Relaxed structures from a DFT study of the reaction Ge2H6(g) → GeH3* + GeH3* (dissociative adsorption) at the two atoms of one dimer (bare Ge and bare Ge) on otherwise H-covered Si(001)-2×1

They can include metastable forms and reference structures, such as a clean host or a free molecule. Learned potentials proposed many of the starting structures, and made any amorphous part.

A slab (Ge4H52Si110), relaxed in r2SCAN+rVV10 with the first 64 atoms held:
166
Lattice="15.3748 0 0 0 15.3748 0 0 0 27.5" pbc="T T F"
H 1.922 0.789 6
H 5.766 0.789 6
H 9.609 0.789 6
H 13.453 0.789 6
H 1.922 3.055 6
H 5.766 3.055 6
H 9.609 3.055 6
H 13.453 3.055 6
H 1.922 4.633 6
H 5.766 4.633 6
H 9.609 4.633 6
H 13.453 4.633 6
H 1.922 6.899 6
H 5.766 6.899 6
H 9.609 6.899 6
H 13.453 6.899 6
H 1.922 8.476 6
H 5.766 8.476 6
H 9.609 8.476 6
H 13.453 8.476 6
H 1.922 10.742 6
H 5.766 10.742 6
H 9.609 10.742 6
H 13.453 10.742 6
H 1.922 12.32 6
H 5.766 12.32 6
H 9.609 12.32 6
H 13.453 12.32 6
H 1.922 14.586 6
H 5.766 14.586 6
H 9.609 14.586 6
H 13.453 14.586 6
Si 1.922 1.922 6.968
Si 5.766 1.922 6.968
Si 9.609 1.922 6.968
Si 13.453 1.922 6.968
Si 1.922 5.766 6.968
Si 5.766 5.766 6.968
Si 9.609 5.766 6.968
Si 13.453 5.766 6.968
Si 1.922 9.609 6.968
Si 5.766 9.609 6.968
Si 9.609 9.609 6.968
Si 13.453 9.609 6.968
Si 1.922 13.453 6.968
Si 5.766 13.453 6.968
Si 9.609 13.453 6.968
Si 13.453 13.453 6.968
Si 0 1.922 8.327
Si 3.844 1.922 8.327
Si 7.687 1.922 8.327
Si 11.531 1.922 8.327
Si 0 5.766 8.327
Si 3.844 5.766 8.327
Si 7.687 5.766 8.327
Si 11.531 5.766 8.327
Si 0 9.609 8.327
Si 3.844 9.609 8.327
Si 7.687 9.609 8.327
Si 11.531 9.609 8.327
Si 0 13.453 8.327
Si 3.844 13.453 8.327
Si 7.687 13.453 8.327
Si 11.531 13.453 8.327
Si 3.877 0 9.684
Si 7.655 0 9.683
Si 11.567 -0.001 9.682
Si 15.343 0 9.682
Si 3.873 3.843 9.682
Si 7.657 3.845 9.685
Si 11.565 3.844 9.685
Si 15.338 3.845 9.686
Si 3.874 7.687 9.684
Si 7.66 7.687 9.685
Si 11.567 7.687 9.687
Si 15.338 7.687 9.686
Si 3.872 11.532 9.681
Si 7.656 11.531 9.684
Si 11.566 11.531 9.684
Si 15.338 11.531 9.685
Si 1.922 0 10.958
Si 1.92 3.845 10.958
Si 9.611 3.845 10.961
Si 1.92 7.687 10.958
Si 9.612 7.685 10.963
Si 1.919 11.531 10.957
Si 9.611 11.532 10.959
Si 9.612 15.372 10.953
Si 5.767 0 11.125
Si 13.456 -0.001 11.123
Si 5.763 3.839 11.12
Si 13.451 3.851 11.132
Si 5.768 7.686 11.119
Si 13.453 7.687 11.135
Si 5.762 11.539 11.117
Si 13.451 11.525 11.131
Si 1.922 1.923 12.274
Si 9.616 1.918 12.267
Si 1.918 5.766 12.276
Si 9.649 5.766 12.288
Si 1.916 9.609 12.274
Si 9.652 9.607 12.279
Si 1.921 13.453 12.274
Si 9.614 13.454 12.273
Si 5.766 1.922 12.527
Si 13.455 1.921 12.521
Si 5.755 5.763 12.518
Si 13.432 5.768 12.543
Si 5.75 9.613 12.51
Si 13.433 9.608 12.54
Si 5.767 13.454 12.529
Si 13.453 13.453 12.523
Si 7.788 5.713 13.744
Si 7.786 9.674 13.723
Si 0.109 1.922 13.766
Si 3.735 1.922 13.767
Si 7.803 1.914 13.758
Si 11.427 1.92 13.76
Si 0.102 5.767 13.765
Si 3.733 5.766 13.77
Si 11.423 5.838 13.825
Si 11.423 9.54 13.819
Si 0.101 9.609 13.764
Si 3.73 9.613 13.766
Si 0.108 13.453 13.766
Si 3.735 13.454 13.767
Si 7.801 13.459 13.766
Si 11.426 13.45 13.766
Ge 8.668 7.701 14.747
Si 0.717 0 14.985
Si 3.126 0 14.987
Si 8.414 0.002 14.986
Si 10.822 0 14.982
Si 0.715 3.846 14.985
Si 3.123 3.843 14.987
Si 8.44 3.82 14.98
Si 10.849 3.855 14.968
Si 0.713 7.689 14.985
Si 3.122 7.69 14.984
Si 0.714 11.529 14.985
Si 3.123 11.533 14.986
Si 8.435 11.546 14.983
Si 10.844 11.514 14.971
Ge 11.101 7.693 15.427
H 0.184 0 16.38
H 3.662 0.001 16.381
H 7.875 0.006 16.379
H 11.354 0.004 16.377
H 0.184 3.843 16.381
H 3.659 3.844 16.381
H 7.88 3.816 16.367
H 11.362 3.811 16.371
H 0.187 7.688 16.383
H 3.657 7.695 16.38
H 7.644 7.938 16.356
H 0.183 11.531 16.38
H 3.661 11.53 16.38
H 7.876 11.513 16.368
H 11.35 11.544 16.377
H 6.075 6.072 16.746
Ge 7.008 7.019 17.487
H 9.791 5.367 17.692
H 6.203 8.03 18.299
Ge 8.825 5.997 18.676
H 9.523 7.07 19.496
H 8.24 4.936 19.599

A slab (Ge4H52Si110), relaxed in r2SCAN+rVV10 with the first 64 atoms held:
166
Lattice="15.3748 0 0 0 15.3748 0 0 0 27.5" pbc="T T F"
H 1.922 0.789 6
H 5.766 0.789 6
H 9.609 0.789 6
H 13.453 0.789 6
H 1.922 3.055 6
H 5.766 3.055 6
H 9.609 3.055 6
H 13.453 3.055 6
H 1.922 4.633 6
H 5.766 4.633 6
H 9.609 4.633 6
H 13.453 4.633 6
H 1.922 6.899 6
H 5.766 6.899 6
H 9.609 6.899 6
H 13.453 6.899 6
H 1.922 8.476 6
H 5.766 8.476 6
H 9.609 8.476 6
H 13.453 8.476 6
H 1.922 10.742 6
H 5.766 10.742 6
H 9.609 10.742 6
H 13.453 10.742 6
H 1.922 12.32 6
H 5.766 12.32 6
H 9.609 12.32 6
H 13.453 12.32 6
H 1.922 14.586 6
H 5.766 14.586 6
H 9.609 14.586 6
H 13.453 14.586 6
Si 1.922 1.922 6.968
Si 5.766 1.922 6.968
Si 9.609 1.922 6.968
Si 13.453 1.922 6.968
Si 1.922 5.766 6.968
Si 5.766 5.766 6.968
Si 9.609 5.766 6.968
Si 13.453 5.766 6.968
Si 1.922 9.609 6.968
Si 5.766 9.609 6.968
Si 9.609 9.609 6.968
Si 13.453 9.609 6.968
Si 1.922 13.453 6.968
Si 5.766 13.453 6.968
Si 9.609 13.453 6.968
Si 13.453 13.453 6.968
Si 0 1.922 8.327
Si 3.844 1.922 8.327
Si 7.687 1.922 8.327
Si 11.531 1.922 8.327
Si 0 5.766 8.327
Si 3.844 5.766 8.327
Si 7.687 5.766 8.327
Si 11.531 5.766 8.327
Si 0 9.609 8.327
Si 3.844 9.609 8.327
Si 7.687 9.609 8.327
Si 11.531 9.609 8.327
Si 0 13.453 8.327
Si 3.844 13.453 8.327
Si 7.687 13.453 8.327
Si 11.531 13.453 8.327
Si 3.875 0 9.683
Si 7.652 0 9.683
Si 11.562 0 9.684
Si 15.341 0 9.685
Si 3.883 3.844 9.685
Si 7.656 3.844 9.686
Si 11.562 3.844 9.684
Si 15.346 3.843 9.682
Si 3.881 7.687 9.685
Si 7.652 7.687 9.686
Si 11.558 7.687 9.684
Si 15.345 7.687 9.683
Si 3.88 11.53 9.685
Si 7.652 11.532 9.683
Si 11.561 11.531 9.684
Si 15.345 11.532 9.682
Si 1.921 -0.001 10.958
Si 9.607 0.001 10.956
Si 1.926 3.842 10.955
Si 9.611 3.847 10.964
Si 1.925 7.687 10.957
Si 9.607 7.687 10.963
Si 1.923 11.53 10.958
Si 9.606 11.533 10.958
Si 5.762 0 11.124
Si 13.451 0 11.126
Si 5.769 3.85 11.132
Si 13.455 3.837 11.119
Si 5.765 7.687 11.134
Si 13.451 7.686 11.118
Si 5.766 11.525 11.131
Si 13.455 11.537 11.118
Si 1.922 1.921 12.274
Si 9.604 1.922 12.273
Si 1.93 5.763 12.27
Si 9.576 5.771 12.291
Si 1.924 9.608 12.276
Si 9.564 9.61 12.277
Si 1.921 13.451 12.274
Si 9.602 13.455 12.272
Si 5.766 1.922 12.524
Si 13.451 1.921 12.53
Si 5.789 5.767 12.541
Si 13.465 5.762 12.514
Si 5.784 9.607 12.539
Si 13.465 9.611 12.512
Si 5.764 13.453 12.523
Si 13.45 13.452 12.529
Si 11.438 5.711 13.749
Si 11.426 9.668 13.724
Si 0.109 1.92 13.767
Si 3.736 1.921 13.766
Si 7.792 1.925 13.767
Si 11.417 1.916 13.767
Si 0.115 5.759 13.759
Si 3.744 5.765 13.763
Si 7.798 5.837 13.822
Si 7.794 9.537 13.816
Si 0.109 9.609 13.77
Si 3.741 9.607 13.764
Si 0.108 13.452 13.767
Si 3.735 13.452 13.767
Si 7.791 13.452 13.766
Si 11.415 13.458 13.766
Ge 10.55 7.693 14.752
Si 0.718 -0.001 14.987
Si 3.126 -0.001 14.985
Si 8.396 0 14.984
Si 10.804 0 14.988
Si 0.722 3.841 14.985
Si 3.13 3.845 14.984
Si 10.783 3.825 14.99
Si 8.374 3.862 14.974
Si 0.722 7.68 14.976
Si 3.131 7.685 14.984
Si 0.72 11.531 14.988
Si 3.129 11.527 14.986
Si 8.369 11.512 14.969
Si 10.776 11.544 14.978
Ge 8.115 7.691 15.424
H 11.719 7.894 16.306
H 0.182 -0.001 16.381
H 3.659 -0.001 16.381
H 7.864 -0.001 16.379
H 11.343 -0.001 16.382
H 0.182 3.849 16.378
H 3.661 3.844 16.38
H 7.867 3.831 16.38
H 11.336 3.843 16.377
H 0.181 7.661 16.369
H 3.655 7.685 16.382
H 0.183 11.532 16.383
H 3.659 11.53 16.382
H 7.865 11.541 16.376
H 11.328 11.513 16.367
Ge 11.739 7.744 17.88
H 12.115 6.288 18.12
H 14.722 9.004 18.238
H 12.928 10.735 18.234
H 10.307 8.003 18.323
Ge 13.323 9.35 18.717
H 13.271 9.3 20.24
